Relaxed surfaces of Fe4GeO8 (P63mc)

Miller indices refer to the conventional cell with roughly a = 5.8 Å, c = 9.2 Å. A slab's termination, or an adsorbate's site, needn't be the most stable one. Unless it was free, the lattice is the bulk crystal's, which may come from another functional.

A (0001) slab (16 Fe, 4 Ge and 32 O atoms), relaxed in r2SCAN with the first 26 atoms held:
52
Lattice="5.8414 0 0 -2.9207 5.0588 0 0 0 31.76" pbc="T T F"
Ge 2.921 1.686 11.735
O -1.424 2.551 12.208
O 1.424 2.551 12.208
O 0 5.016 12.208
O 0 0 12.429
Fe 0 1.596 13.502
Fe -1.538 4.261 13.502
Fe 1.538 4.261 13.502
O 1.495 0.863 14.476
O 4.347 0.863 14.476
O 2.921 3.333 14.476
O 0 3.373 14.595
Fe 2.921 1.686 15.36
Ge 0 3.373 16.4
O 2.921 0.042 16.873
O 1.497 2.508 16.873
O 4.344 2.508 16.873
O 0 0 17.093
Fe 1.382 0.798 18.166
Fe 4.459 0.798 18.166
Fe 2.921 3.462 18.166
O 0 1.726 19.141
O -1.426 4.196 19.141
O 1.426 4.196 19.141
O 2.921 1.686 19.26
Fe 0 3.373 20.025
O 2.921 0.009 7.611
O 1.468 2.525 7.611
O 4.373 2.525 7.611
O 0 0 7.719
Ge 0 3.373 8.137
Fe 1.435 0.828 8.66
Fe 4.407 0.828 8.66
Fe 2.921 3.402 8.66
O 0 1.828 9.682
O -1.338 4.145 9.682
O 1.338 4.145 9.682
O 2.921 1.686 9.954
Fe 0 3.373 10.818
Ge 2.921 1.686 21.048
O -1.448 2.536 21.563
O 1.448 2.536 21.563
O 0 5.045 21.563
O 0 0 21.878
Fe 0 1.64 22.895
Fe -1.5 4.239 22.895
Fe 1.5 4.239 22.895
O 0 3.373 23.736
O 1.448 0.836 23.968
O 4.394 0.836 23.968
O 2.921 3.387 23.968
Fe 2.921 1.686 24.484

A (11-20) slab (32 Fe, 8 Ge and 64 O atoms), relaxed in r2SCAN:
104
Lattice="9.3296 0 0 0 10.1176 0 0 0 25.8961" pbc="T T F"
O 2.239 0.31 6.716
O 6.904 9.808 6.717
Fe 5.895 1.177 7.184
O 4.756 2.663 7.162
O 0.091 7.454 7.162
Fe 1.229 8.941 7.184
Fe 1.896 1.292 8.223
Fe 6.561 8.826 8.223
O 0.392 0.017 8.477
O 5.057 10.1 8.477
O 7.008 1.921 8.558
O 2.379 3.186 8.561
Ge 4.155 3.443 8.587
O 9.146 4.918 8.612
O 4.481 5.199 8.612
Ge 8.819 6.674 8.587
O 7.044 6.932 8.561
O 2.343 8.197 8.558
Fe 7.966 3.401 8.984
Fe 3.301 6.716 8.983
Fe 5.95 0.833 9.932
Fe 1.285 9.284 9.932
O 2.437 0.711 9.982
Fe 1.292 4.108 9.995
O 6.811 4.311 10.005
O 2.146 5.807 10.004
Fe 5.957 6.009 9.995
O 7.102 9.407 9.982
O 4.684 2.536 10.087
O 9.296 2.525 10.086
O 0.02 7.581 10.087
O 4.631 7.593 10.086
O 4.69 0.063 11.483
Fe 3.153 1.623 11.465
Ge 8.82 1.638 11.543
O 7.026 1.722 11.499
O 2.257 3.252 11.452
Fe 5.854 3.536 11.507
O 0.206 4.953 11.475
O 4.871 5.164 11.475
Fe 1.189 6.581 11.507
O 6.921 6.866 11.452
O 2.361 8.395 11.499
Ge 4.155 8.48 11.543
Fe 7.818 8.495 11.465
O 0.026 10.054 11.483
Fe 1.306 4.195 12.832
Fe 5.971 5.922 12.832
O 2.252 0.817 12.911
O 4.645 2.552 12.875
O 9.31 7.565 12.875
O 6.917 9.301 12.91
O 9.31 2.507 13.021
O 6.917 4.242 12.986
O 2.252 5.876 12.986
O 4.645 7.611 13.021
Fe 5.971 0.863 13.064
Fe 1.306 9.254 13.065
O 4.871 0.105 14.421
Fe 1.189 1.522 14.389
O 6.921 1.807 14.444
O 2.361 3.337 14.397
Ge 4.155 3.421 14.353
Fe 7.818 3.436 14.431
O 0.026 4.996 14.413
O 4.69 5.122 14.413
Fe 3.153 6.682 14.431
Ge 8.82 6.697 14.353
O 7.026 6.781 14.397
O 2.257 8.31 14.444
Fe 5.854 8.595 14.389
O 0.206 10.012 14.421
O 0.02 2.522 15.809
O 4.631 2.534 15.81
O 4.684 7.595 15.809
O 9.296 7.584 15.81
O 2.146 0.748 15.892
Fe 5.957 0.951 15.901
O 7.102 4.348 15.914
O 2.437 5.77 15.914
Fe 1.292 9.167 15.901
O 6.811 9.369 15.891
Fe 1.285 4.226 15.964
Fe 5.95 5.892 15.964
Fe 3.301 1.658 16.913
Fe 7.966 8.46 16.912
O 4.481 0.14 17.284
Ge 8.819 1.615 17.309
O 7.044 1.873 17.335
O 2.343 3.138 17.338
O 7.008 6.98 17.338
O 2.379 8.245 17.335
Ge 4.155 8.502 17.31
O 9.146 9.977 17.284
O 5.057 5.042 17.42
O 0.392 5.076 17.419
Fe 6.561 3.767 17.673
Fe 1.896 6.351 17.673
O 0.091 2.395 18.734
Fe 1.229 3.882 18.713
Fe 5.895 6.236 18.712
O 4.756 7.722 18.734
O 6.904 4.749 19.179
O 2.239 5.369 19.18

A (10-12) slab (24 Fe, 6 Ge and 48 O atoms), relaxed in r2SCAN with the first 31 atoms held:
78
Lattice="5.8414 0 0 0 13.7625 0 0 0 24.9904" pbc="T T F"
O 0 13.6 10.499
Fe 0 11.553 10.899
O 0 2.652 11.002
Fe 2.921 7.237 11.062
O 2.921 9.471 11.059
O 2.921 2.77 11.193
O 0 9.652 11.193
Fe 1.538 4.085 11.44
Fe 4.303 4.085 11.44
O 2.921 5.428 11.528
O 0 5.479 11.642
Ge 0 1.061 11.826
O 1.495 11.674 12.113
O 4.347 11.674 12.113
Fe 2.921 12.879 12.205
Fe 1.382 9.792 12.523
Fe 4.459 9.792 12.523
O 1.497 7.659 12.731
O 4.344 7.659 12.731
O 1.497 0.746 12.76
O 4.344 0.746 12.76
Ge 0 6.702 12.969
Fe 2.921 2.324 13.064
O 1.426 3.524 13.283
O 4.416 3.524 13.283
O 0 9.771 13.868
O 2.921 9.881 13.929
Fe 2.921 7.834 14.329
O 2.921 12.696 14.431
Fe 0 3.518 14.491
O 0 5.752 14.489
O 2.921 3.497 7.124
Fe 2.921 1.737 7.666
O 2.921 6.412 7.68
O 2.921 13.56 7.706
O 0 6.467 7.758
O 0 8.976 7.833
Fe 1.411 7.82 8.072
Fe 4.43 7.82 8.072
Ge 2.921 4.766 8.325
O 2.921 9.126 8.264
O 1.319 1.587 8.63
O 4.522 1.587 8.63
Fe 0 2.81 9.017
Fe 1.61 13.425 9.137
Fe 4.231 13.425 9.137
O 1.399 4.414 9.303
O 4.442 4.414 9.303
O 1.495 11.48 9.359
O 4.346 11.48 9.359
Ge 2.921 10.409 9.504
Fe 0 6.029 9.605
O 1.463 7.245 9.905
O 4.379 7.245 9.905
O 2.921 13.636 10.497
O 2.921 5.934 14.509
O 0 12.781 14.56
Fe 1.372 0.346 14.83
Fe 4.469 0.346 14.83
O 0 1.676 14.954
O 2.921 1.705 15.09
Ge 2.921 11.083 15.274
O 1.407 7.918 15.589
O 4.434 7.918 15.589
Fe 0 9.149 15.582
Fe 1.584 5.978 15.898
Fe 4.257 5.978 15.898
O 1.407 3.986 15.985
O 4.434 3.986 15.985
O 1.406 10.78 16.152
O 4.435 10.78 16.152
Ge 2.921 3.167 16.288
Fe 0 12.158 16.353
O 1.423 13.488 16.735
O 4.418 13.488 16.735
O 2.921 5.972 17.175
Fe 2.921 0.458 17.432
O 2.921 2.234 17.769

A (11-22) slab (40 Fe, 10 Ge and 80 O atoms), relaxed in r2SCAN with the first 52 atoms held:
130
Lattice="10.1176 0 0 0 11.0074 0 0 0 27.0029" pbc="T T F"
O 2.551 0.118 11.238
O 8.391 2.796 11.234
O 2.508 5.622 11.238
O 6.785 8.299 11.234
O 7.609 0.079 11.3
O 3.373 2.897 11.298
O 7.567 5.583 11.3
O 1.686 8.4 11.298
Fe 6.745 3.545 11.704
Fe 8.431 9.049 11.704
Fe 9.319 1.236 11.889
Fe 5.857 6.74 11.889
Fe 4.261 1.153 12.021
Fe 0.798 6.657 12.021
Ge 3.373 4.426 12.255
Ge 1.686 9.93 12.255
O 5.922 2.039 12.443
O 9.255 7.543 12.443
O 0.863 2.003 12.501
O 5.101 4.827 12.506
O 4.196 7.506 12.501
O 10.075 10.331 12.506
O 0 5.014 12.623
O 5.059 10.518 12.623
Fe 6.655 0.42 13.193
Fe 8.521 5.923 13.193
O 3.333 1.246 13.71
O 7.567 4.072 13.713
O 1.726 6.75 13.71
O 7.609 9.575 13.713
O 8.431 1.347 13.773
O 2.508 4.033 13.775
O 6.745 6.85 13.773
O 2.551 9.537 13.775
Fe 1.686 1.995 14.179
Fe 3.373 7.499 14.179
Fe 0.798 5.19 14.364
Fe 4.261 10.694 14.364
Fe 5.857 5.107 14.496
Fe 9.319 10.611 14.496
Ge 8.431 2.876 14.731
Ge 6.745 8.38 14.731
O 0.863 0.489 14.918
O 4.196 5.993 14.918
O 5.922 0.453 14.977
O 0.042 3.277 14.982
O 9.255 5.956 14.977
O 5.016 8.781 14.982
O 5.059 3.464 15.099
O 0 8.968 15.099
Fe 3.462 4.374 15.668
Fe 1.596 9.877 15.668
Fe 4.403 4.432 7.223
Fe 0.656 9.938 7.225
O 6.026 5.089 7.294
O 9.15 10.594 7.296
O 5.049 2.68 7.573
O 0.009 8.186 7.573
Fe 6.664 3.563 8.347
Fe 8.511 9.067 8.348
O 3.205 4.335 8.59
O 1.855 9.839 8.59
O 7.568 1.769 8.803
O 8.376 4.433 8.824
O 7.608 7.272 8.803
O 6.8 9.937 8.824
O 2.729 1.471 9.058
O 2.329 6.974 9.057
Fe 4.194 2.663 9.326
Fe 0.864 8.167 9.325
Fe 1.766 5.161 9.442
Fe 3.293 10.665 9.442
Fe 9.195 2.752 9.545
Fe 5.982 8.255 9.545
Ge 6.798 0.46 9.73
Ge 8.378 5.964 9.73
O 0.824 3.596 9.762
O 4.235 9.099 9.763
O 5.065 0.832 9.986
O 5.83 3.577 10.037
O 10.111 6.336 9.986
O 9.347 9.08 10.037
O 10.072 1.119 10.098
O 5.104 6.623 10.098
Fe 1.582 2.007 10.591
Fe 3.477 7.51 10.591
O 7.558 2.514 16.19
O 2.486 2.554 16.168
O 1.696 5.254 16.247
O 7.617 8.016 16.189
O 2.574 8.058 16.168
O 3.364 10.758 16.247
O 6.651 5.316 16.334
O 8.525 10.82 16.332
Fe 6.677 0.475 16.745
Fe 8.499 5.978 16.744
Fe 5.922 3.338 16.816
Fe 9.254 8.841 16.815
Fe 0.715 3.497 17.018
Fe 4.345 9 17.018
Ge 3.39 1.339 17.115
Ge 1.67 6.843 17.115
O 5.078 1.687 17.343
O 10.099 7.191 17.343
O 4.3 4.521 17.417
O 0.758 10.028 17.416
O 9.265 4.43 17.459
O 5.912 9.934 17.46
O 10.084 1.833 17.677
O 5.093 7.337 17.679
Ge 9.194 0.172 18.216
Ge 5.984 5.677 18.22
O 7.708 1.136 18.472
O 6.628 3.974 18.538
O 7.469 6.642 18.475
O 8.549 9.477 18.538
Fe 8.337 3.027 18.575
Fe 6.839 8.532 18.577
O 2.609 1.044 18.657
O 1.823 3.653 18.704
O 2.45 6.547 18.657
O 3.236 9.157 18.704
Fe 3.218 4.817 18.906
Fe 1.841 10.321 18.905
Fe 0.851 2.128 19.453
Fe 4.207 7.632 19.454
O 0.282 0.203 19.649
O 4.777 5.707 19.651
O 9.467 2.976 20.048
O 5.707 8.48 20.05
